Relaxed structures from a DFT study of an O vacancy in a stack of amorphous SiO2 between Pt(111) electrodes

They can include metastable forms and reference structures, such as a clean host or a free molecule. Learned potentials proposed many of the starting structures, and made any amorphous part.

A periodic cell (O75Pt75Si38), relaxed in HSE06:
188
Lattice="10.0476 0 0 0.3865 10.0402 0 0.9044 -0.2155 30.2441" pbc="T T T"
Pt 4.18 1.614 0.117
Pt 9.452 2.953 0.111
Pt 8.484 7.715 0.056
Pt 8.897 0.327 0.164
Pt 1.508 0.892 0.229
Pt 7.516 4.979 0.182
Pt 3.79 8.904 0.165
Pt 6.522 9.799 0.151
Pt 2.296 3.524 0.26
Pt 5.571 6.87 0.259
Pt 9.966 7.084 2.094
Pt 5.808 1.135 2.299
Pt 8.498 1.886 2.28
Pt 6.434 3.852 2.343
Pt 1.853 5.159 2.333
Pt 2.677 7.777 2.311
Pt 3.807 3.127 2.416
Pt 9.199 4.527 2.418
Pt 4.529 5.822 2.424
Pt 8.104 9.148 2.424
Pt 0.744 9.737 2.442
Pt 3.078 0.44 2.474
Pt 1.112 2.444 2.498
Pt 7.251 6.5 2.472
Pt 5.401 8.513 2.462
Pt 7.365 0.673 4.547
Pt 5.374 2.711 4.534
Pt 1.504 6.712 4.478
Pt 4.669 0.06 4.617
Pt 8.083 3.341 4.605
Pt 0.725 4.004 4.639
Pt 3.407 4.702 4.604
Pt 8.841 6.005 4.645
Pt 9.635 8.593 4.586
Pt 10.017 1.256 4.683
Pt 2.635 1.979 4.721
Pt 4.201 7.384 4.711
Pt 6.908 8.003 4.693
Pt 2.31 9.389 4.692
Pt 6.122 5.354 4.758
Pt 8.853 0.16 6.836
Pt 4.213 1.586 6.836
Pt 6.926 2.25 6.761
Pt 10.429 5.545 6.805
Pt 1.15 8.212 6.806
Pt 6.53 9.576 6.819
Pt 9.626 2.872 6.859
Pt 2.244 3.541 6.872
Pt 4.963 4.259 6.907
Pt 3.101 6.238 6.88
Pt 8.439 7.51 6.884
Pt 3.863 8.955 6.888
Pt 7.71 4.906 7.008
Pt 5.755 6.913 7.042
Pt 1.536 0.876 7.13
Pt 5.813 1.14 9.015
Pt 8.416 1.7 9.09
Pt 3.832 3.125 9.107
Pt 9.078 4.428 9.145
Pt 1.973 5.193 9.061
Pt 9.974 7.08 9.101
Pt 8.083 9.111 9.11
Pt 1.056 2.341 9.216
Pt 6.459 3.707 9.213
Pt 2.602 7.773 9.156
Pt 5.383 8.382 9.158
Pt 10.678 9.672 9.215
Pt 2.998 0.354 9.254
Pt 7.275 6.444 9.437
Pt 4.577 5.736 9.477
O 10.346 3.678 10.653
O 4.883 9.658 10.769
Si 5.9 6.225 11.293
Si 10.052 3.39 12.216
O 5.415 7.472 12.222
O 6.438 5.096 12.325
Si 5.071 9.066 12.275
O 9.539 1.892 12.537
O 8.96 4.444 12.779
O 1.472 3.446 12.919
O 3.676 9.364 13.031
O 6.305 9.761 13.082
Si 7.513 4.695 13.47
O 1.046 0.369 14.037
Si 9.695 1.163 13.975
O 3.708 4.61 14.039
O 8.428 0.169 14.092
Si 2.096 4.245 14.145
O 7.043 3.316 14.194
O 1.118 5.508 14.315
Si 2.65 9.383 14.262
Si 6.841 -0.07 14.409
O 7.598 5.94 14.507
O 2.041 7.912 14.451
O 9.691 2.309 15.147
Si 1.079 6.859 15.178
O 9.639 7.448 15.242
O 7.241 8.533 15.245
Si 6.479 2.204 15.271
Si 8.071 7.141 15.494
O 2.372 3.429 15.564
Si 3.929 3.996 15.568
O 3.502 9.76 15.584
O 5.043 2.85 15.738
O 7.524 2.133 16.531
Si 9.081 2.592 16.634
O 4.053 5.228 16.614
O 1.654 6.504 16.647
O 7.943 6.581 17.017
O 9.05 4.146 17.138
Si 3.582 9.37 17.143
Si 3.095 6.322 17.355
O 3.795 7.782 17.362
O 4.493 0.075 17.742
O 9.966 1.711 17.66
O 2.214 9.886 17.839
Si 8.074 5.234 17.901
O 6.583 4.608 18.063
Si 10.599 0.513 18.53
O 5.613 2.264 18.686
O 2.825 5.789 18.84
O 9.806 9.479 18.976
Si 5.017 0.822 19.055
Si 6.023 3.697 19.279
O 8.572 5.55 19.436
O 6.163 -0.053 19.836
O 4.745 4.37 19.99
O 0.783 0.92 20.127
O 3.762 1.054 20.074
Si 3.445 5.29 20.236
O 7.26 3.53 20.328
Si 9.506 0.025 20.522
Si 8.297 4.689 20.811
O 8.282 1.032 20.886
O 2.319 4.45 21.034
O 3.873 6.603 21.056
Si 6.814 0.461 21.255
O 9.735 4.214 21.378
Si 4.112 0.668 21.601
O 4.494 9.103 21.648
O 9.939 8.92 21.671
O 5.599 1.334 21.877
O 7.507 5.382 22.042
Si 1.094 4.571 22.086
Si 4.325 7.618 22.211
O 7.527 9.458 22.444
O 1.102 6.089 22.691
O 5.767 7.178 22.744
O 3.169 1.214 22.76
Si 8.908 8.785 22.944
Si 7.08 6.393 23.218
O 3.163 7.654 23.341
O 1.354 3.594 23.362
O 8.403 7.323 23.407
Si 2.014 6.674 23.907
O 9.677 9.45 24.21
Si 3.451 1.304 24.341
O 2.756 5.412 24.611
O 3.573 2.885 24.692
Si 2.27 3.87 24.68
O 6.65 5.761 24.665
O 4.662 0.337 24.874
O 1.083 7.425 24.981
O 2.111 0.794 25.073
Si 10.224 8.649 25.524
O 5.077 7.707 25.588
O 1.399 3.65 26.028
Si 5.914 6.357 25.995
Si 5.114 9.261 26.083
O 8.918 8.224 26.332
Si 2.003 0.307 26.611
O 11.108 9.451 26.616
O 5.006 5.282 26.786
O 6.527 9.378 26.891
O 3.774 9.559 26.972
O 6.995 6.79 27.11
Si 7.651 8.249 27.305
Si 1.843 3.197 27.521
O 1.808 1.572 27.593
O 3.382 3.653 27.728
Si 4.47 4.754 28.232
O 10.932 3.85 28.653
O 8.115 8.415 28.835
Pt 5.778 4.059 30.014
Pt 3.83 6.048 30.028
Pt 7.698 2.146 30.232
Pt 1.132 5.402 30.178
Pt 2.071 8.153 30.227
